Relaxed structures: Fd-3m MgIn2S4(100) on Fd-3m MgSc2S4(100)

1 cell of MgIn2S4(100) on 1 of MgSc2S4(100), with [011] along [011]; the film is strained by −1.2% and −1.2% in the plane and +1.6% along its normal. The learned potential PET-MAD placed the film on the substrate, for up to three pairs of terminations. DFT then relaxed up to 6 Å on each side of the interface, with the rest of the substrate held and the rest of the film rigid, and the same atoms of each slab alone.

The interface (14 In, 14 Mg, 56 S and 14 Sc atoms), relaxed in r2SCAN+rVV10:
98
Lattice="7.5195 0 0 0 7.5195 0 0 0 51.84" pbc="T T F"
S 5.632 0.377 6.664
S 1.776 1.713 7.399
Sc 3.732 0.363 7.954
Mg 7.416 0.268 8.176
S 3.67 5.584 9.338
Sc 1.825 3.394 9.434
S 0.039 5.493 9.584
S 3.916 1.965 9.911
S 7.278 2.042 9.906
Sc 5.59 3.922 9.902
Mg 3.811 7.317 11.155
S 1.825 3.767 12.126
Sc 0.116 5.681 12.273
S 1.787 0.047 12.43
Sc 0.025 1.949 12.381
S 5.797 3.899 12.357
S 5.83 7.513 12.445
Mg 3.76 3.76 13.667
S 0 1.769 14.918
S 0 5.751 14.918
Sc 1.88 0 14.996
Sc 5.64 0 14.996
S 3.76 1.769 15.075
S 3.76 5.751 15.075
Mg 0 3.76 16.325
S 1.991 0 17.576
S 5.529 0 17.576
Sc 3.76 1.88 17.655
S 1.991 3.76 17.733
S 5.529 3.76 17.733
Sc 3.76 5.64 17.655
Mg 0 0 18.984
S 3.757 1.995 20.227
S 3.757 5.525 20.226
Sc 1.88 3.76 20.304
Sc 5.635 3.76 20.307
S 7.517 1.998 20.381
S 7.518 5.522 20.381
Mg 3.754 0 21.636
S 1.768 3.76 22.877
S 5.75 3.76 22.88
Sc 0.002 5.631 22.95
S 1.759 0.001 23.043
S 5.761 0.001 23.013
Sc 0.002 1.89 22.95
Mg 3.761 3.76 24.298
S 7.517 1.796 25.536
S 7.517 5.723 25.536
Sc 1.829 0 25.613
In 5.607 -0.001 25.633
S 3.706 1.78 25.713
S 3.706 5.739 25.714
Mg 7.468 3.76 26.987
S 1.896 0 28.221
S 5.501 0 28.253
In 3.701 1.879 28.344
In 3.702 5.641 28.345
S 1.914 3.76 28.447
S 5.503 3.759 28.442
Mg 7.479 -0.001 29.711
S 3.708 1.962 30.979
S 3.708 5.558 30.98
In 1.829 3.76 31.082
In 5.588 3.758 31.079
S 7.47 1.964 31.175
S 7.468 5.554 31.175
Mg 3.708 0.002 32.447
S 5.677 3.744 33.723
S 1.74 3.769 33.721
In 7.467 1.878 33.813
In 7.468 5.636 33.812
S 1.74 0.011 33.907
S 5.679 7.503 33.904
Mg 3.708 3.763 35.182
In 1.827 0.003 36.55
S 7.452 1.793 36.457
S 7.482 5.729 36.453
In 5.59 7.518 36.547
S 3.694 1.79 36.637
S 3.72 5.732 36.642
Mg 7.468 3.762 37.916
S 5.555 0.023 39.172
S 2.008 3.801 39.167
S 1.982 7.51 39.191
In 3.79 1.904 39.294
In 3.818 5.67 39.291
S 5.572 3.796 39.515
Mg 7.5 7.309 40.599
In 1.799 3.818 41.651
S 0.048 1.903 41.91
S 3.631 2.023 41.894
S 3.709 5.587 41.991
In 5.639 3.805 42.294
S 0.109 5.545 42.294
Mg 2.572 0.043 43.016
In 7.494 1.77 44.465
S 5.671 3.233 44.745
S 1.793 0.526 45.208

The strained slab of Fd-3m MgIn2S4(100) alone (14 In, 7 Mg and 28 S atoms), relaxed in r2SCAN+rVV10:
49
Lattice="7.5195 0 0 0 7.5195 0 0 0 33.6" pbc="T T F"
S 6.95 1.83 6.752
S 4.202 5.756 7.223
In 5.686 0.032 7.481
Mg 7.407 2.692 8.908
S 1.923 0.143 9.695
In 3.664 5.691 9.674
S 5.568 0.092 10.05
S 1.875 3.757 9.979
S 5.439 3.688 10.072
In 3.647 1.842 10.3
Mg 0.15 0.032 11.371
S 3.671 5.623 12.47
In 5.56 3.838 12.679
In 1.799 3.862 12.68
S 3.667 2.048 12.79
S 7.474 2.027 12.788
S 7.444 5.604 12.8
Mg 3.705 0.001 14.066
S 5.674 3.743 15.342
S 1.738 3.768 15.34
In 7.464 1.877 15.433
In 7.465 5.635 15.431
S 1.737 0.01 15.527
S 5.676 7.502 15.523
Mg 3.705 3.762 16.802
S 7.449 1.792 18.076
S 7.479 5.729 18.072
In 1.824 0.002 18.169
In 5.587 7.517 18.166
S 3.692 1.789 18.257
S 3.717 5.731 18.262
Mg 7.465 3.761 19.535
S 5.552 0.022 20.791
S 2.005 3.8 20.787
S 1.979 7.51 20.81
In 3.787 1.903 20.913
In 3.815 5.67 20.91
S 5.57 3.795 21.134
Mg 7.498 7.308 22.218
In 1.797 3.818 23.271
S 0.045 1.902 23.529
S 3.628 2.022 23.513
S 3.706 5.586 23.61
In 5.636 3.804 23.913
S 0.106 5.544 23.913
Mg 2.569 0.042 24.635
In 7.491 1.77 26.084
S 5.668 3.232 26.365
S 1.79 0.525 26.827
